Relaxed crystal structures

Mn6CoRu (P4/mmm), relaxed in r2SCAN:
{"group": "P4/mmm", "cell": {"a": 3.069, "c": 11.492}, "sites": [["Co", "1a", 0, 0, 0], ["Mn", "2h", 0.5, 0.5, 0.1164], ["Mn", "2g", 0, 0, 0.2477], ["Mn", "2h", 0.5, 0.5, 0.3748], ["Ru", "1b", 0, 0, 0.5]]}

Mn6Co5Ga (Pmmm), relaxed in r2SCAN:
{"group": "Pmmm", "cell": {"a": 4.059, "b": 4.067, "c": 8.67}, "sites": [["Ga", "1a", 0, 0, 0], ["Mn", "1f", 0.5, 0.5, 0], ["Co", "2s", 0.5, 0, 0.1672], ["Co", "2r", 0, 0.5, 0.1665], ["Mn", "2q", 0, 0, 0.3234], ["Mn", "2t", 0.5, 0.5, 0.3249], ["Co", "1d", 0.5, 0, 0.5], ["Mn", "1g", 0, 0.5, 0.5]]}
